Relaxed surfaces of O5Ni4Li2 (P-3m1)

Miller indices refer to the conventional cell with roughly a = 3.0 Å, c = 24.5 Å. A slab's termination, or an adsorbate's site, needn't be the most stable one. Unless it was free, the lattice is the bulk crystal's, which may come from another functional.

A (0001) slab (4 Li, 8 Ni and 10 O atoms), relaxed in r2SCAN+rVV10+U with the first 12 atoms held:
22
Lattice="2.9999 0 0 -1.4999 2.598 0 0 0 37.0959" pbc="T T F"
Ni 0 1.732 11.644
O 0 0 12.833
Ni 1.5 0.866 14.016
O 0 1.732 15.2
Ni 0 0 16.383
O 1.5 0.866 17.566
Ni 0 1.732 18.749
O 0 0 19.932
Ni 1.5 0.866 21.115
O 0 1.732 22.299
Ni 0 0 23.482
O 1.5 0.866 24.665
Li 0 1.732 7.022
O 0 0 7.712
Li 1.5 0.866 8.398
Li 0 0 9.801
O 1.5 0.866 10.443
Ni 0 1.732 25.851
O 0 0 27.035
Ni 1.5 0.866 28.229
O 0 1.732 29.429
Li 0 0 30.064

A (10-12) slab (20 Li, 40 Ni and 50 O atoms), relaxed in r2SCAN+rVV10+U:
110
Lattice="2.9999 0 0 0 24.9753 0 0 0 31.4352" pbc="T T F"
O 0 6.541 7.357
Ni 1.5 5.36 7.8
O 0 4.017 8.484
Ni 0 7.371 8.967
Ni 1.5 2.767 9.067
Li 0 12.399 9.565
O 0 1.45 9.667
O 1.5 6.25 9.765
Li 1.5 9.522 9.88
Ni 1.5 0.165 10.241
Ni 0 4.913 10.323
O 1.5 11.427 10.314
O 0 14.194 10.431
O 0 8.579 10.646
Li 1.5 13.436 10.788
O 0 23.811 10.797
O 1.5 3.637 10.969
Li 0 10.656 11.066
Ni 1.5 22.506 11.363
Ni 0 2.317 11.537
Ni 1.5 7.221 11.506
O 0 21.168 11.91
O 1.5 1.003 12.137
O 0 5.888 12.199
Li 1.5 11.743 12.244
Ni 0 14.796 12.151
Ni 1.5 19.857 12.473
Li 0 8.91 12.564
Ni 0 24.645 12.686
Ni 1.5 4.544 12.829
O 1.5 13.641 12.89
O 0 10.872 13.027
O 0 18.516 13.028
O 1.5 23.314 13.261
O 1.5 8.092 13.391
O 0 3.217 13.451
Li 0 12.789 13.564
Ni 1.5 17.208 13.578
Li 1.5 10.043 13.781
Ni 0 21.975 13.809
Ni 1.5 1.87 14.02
O 0 15.831 14.023
Ni 0 6.739 14.077
O 1.5 20.632 14.381
O 0 0.533 14.596
O 1.5 5.389 14.748
Ni 1.5 14.459 14.764
Ni 0 19.294 14.934
Li 0 11.146 14.964
Ni 1.5 24.157 15.154
Li 1.5 8.355 15.262
Ni 0 4.055 15.352
O 0 13.114 15.414
O 1.5 17.921 15.501
O 1.5 10.325 15.717
O 0 22.813 15.717
O 1.5 2.73 15.932
O 0 7.537 16.02
Ni 0 16.596 16.082
Li 1.5 12.296 16.173
Ni 1.5 21.47 16.28
Ni 0 1.357 16.5
Li 0 9.505 16.47
Ni 1.5 6.191 16.67
O 1.5 15.262 16.687
O 0 20.118 16.838
O 1.5 0.019 17.053
O 0 4.82 17.412
Ni 0 13.913 17.357
Ni 1.5 18.781 17.414
Ni 0 23.651 17.626
Li 1.5 10.608 17.653
Ni 1.5 3.443 17.856
Li 0 7.862 17.87
O 1.5 12.56 18.043
O 0 17.435 17.983
O 1.5 22.313 18.173
O 0 2.135 18.406
O 0 9.78 18.407
O 1.5 7.01 18.545
Ni 1.5 16.107 18.606
Ni 0 20.981 18.748
Li 0 11.741 18.871
Ni 1.5 0.795 18.961
Li 1.5 8.908 19.19
O 0 14.763 19.235
Ni 0 5.855 19.284
O 1.5 19.649 19.297
O 0 24.459 19.525
Ni 1.5 13.43 19.928
Ni 0 18.335 19.897
Ni 1.5 23.121 20.071
Li 0 9.995 20.368
O 1.5 17.014 20.465
Li 1.5 7.214 20.646
O 0 21.815 20.637
O 0 12.073 20.789
O 0 6.457 21.004
O 1.5 9.224 21.12
Ni 0 15.738 21.111
Ni 1.5 20.486 21.193
Li 1.5 11.129 21.554
O 1.5 14.402 21.669
O 0 19.201 21.767
Li 0 8.252 21.869
Ni 1.5 17.884 22.367
Ni 0 13.281 22.468
O 0 16.635 22.95
Ni 1.5 15.292 23.634
O 0 14.112 24.078

A (10-13) slab (20 Li, 40 Ni and 50 O atoms, net moment 0.2 μB), relaxed in r2SCAN+rVV10+U with the first 66 atoms held:
110
Lattice="2.9999 0 0 1.4999 25.642 0 0 0 30.0084" pbc="T T F"
O 1.5 0.412 11.367
Ni 1.5 6.58 11.517
Li 3 9.928 11.676
Li 1.5 12.829 11.692
O 1.5 18.501 11.684
Ni 1.5 24.663 11.832
O 3 5.184 11.98
Ni 3 17.111 12.149
O 3 23.273 12.297
Ni 1.5 3.794 12.446
O 1.5 15.72 12.615
Ni 1.5 21.883 12.763
O 3 2.403 12.911
Li 3 8.075 12.902
Li 1.5 10.976 12.919
Ni 3 14.324 13.078
O 3 20.492 13.228
Ni 1.5 1.013 13.376
O 1.5 7.198 13.532
O 3 10.057 13.535
O 1.5 12.916 13.538
Ni 1.5 19.102 13.694
O 1.5 25.264 13.842
Ni 3 5.791 13.992
Li 1.5 9.139 14.151
Li 3 12.04 14.167
O 3 17.711 14.159
Ni 3 23.874 14.307
O 1.5 4.394 14.455
Ni 1.5 16.321 14.624
O 1.5 22.483 14.772
Ni 3 3.004 14.921
O 3 14.931 15.09
Ni 3 21.093 15.238
O 1.5 1.613 15.386
Li 1.5 7.285 15.378
Li 3 10.186 15.394
Ni 1.5 13.534 15.553
O 1.5 19.703 15.703
Ni 3 0.223 15.851
O 3 6.408 16.007
O 1.5 9.268 16.01
O 3 12.127 16.013
Ni 3 18.312 16.169
O 3 24.475 16.317
Ni 1.5 5.001 16.467
Li 3 8.349 16.626
Li 1.5 11.25 16.642
O 1.5 16.922 16.634
Ni 1.5 23.084 16.782
O 3 3.604 16.93
Ni 3 15.531 17.099
O 3 21.694 17.248
Ni 1.5 2.214 17.396
O 1.5 14.141 17.565
Ni 1.5 20.303 17.713
O 3 0.824 17.861
Li 3 6.496 17.853
Li 1.5 9.396 17.869
Ni 3 12.744 18.028
O 3 18.913 18.178
Ni 3 25.075 18.326
O 1.5 5.619 18.482
O 3 8.478 18.485
O 1.5 11.337 18.488
Ni 1.5 17.522 18.644
O 3 6.425 7.316
Ni 1.5 5.195 7.597
O 3 3.786 8.078
Ni 1.5 2.444 8.517
O 3 1.075 8.959
Ni 3 7.055 9.029
Ni 3 25.357 9.427
O 1.5 5.851 9.642
O 1.5 23.996 9.882
Ni 3 4.447 10.015
Li 1.5 9.052 10.274
Li 3 11.789 10.29
Ni 3 22.614 10.358
O 1.5 3.119 10.491
O 1.5 21.252 10.802
Ni 3 1.743 10.915
O 3 7.999 10.882
O 1.5 10.806 10.962
O 3 13.501 11.222
Ni 3 19.861 11.271
O 1.5 23.714 18.764
Ni 3 4.417 19.085
O 3 16.144 19.097
Li 1.5 7.54 19.203
Li 3 10.413 19.179
Ni 3 22.322 19.194
Ni 1.5 14.768 19.533
O 1.5 20.956 19.677
O 3 13.353 20.023
Ni 3 19.579 20.11
Li 1.5 5.682 20.532
Li 3 8.52 20.485
Ni 1.5 11.957 20.495
O 1.5 18.205 20.601
O 3 4.873 20.843
Ni 3 16.847 21.021
O 3 10.515 21.105
O 1.5 7.65 21.16
O 1.5 15.468 21.492
Li 3 6.639 21.82
Li 1.5 9.496 21.859
Ni 3 14.142 21.913
O 1.5 12.792 22.421
Ni 3 11.552 22.83
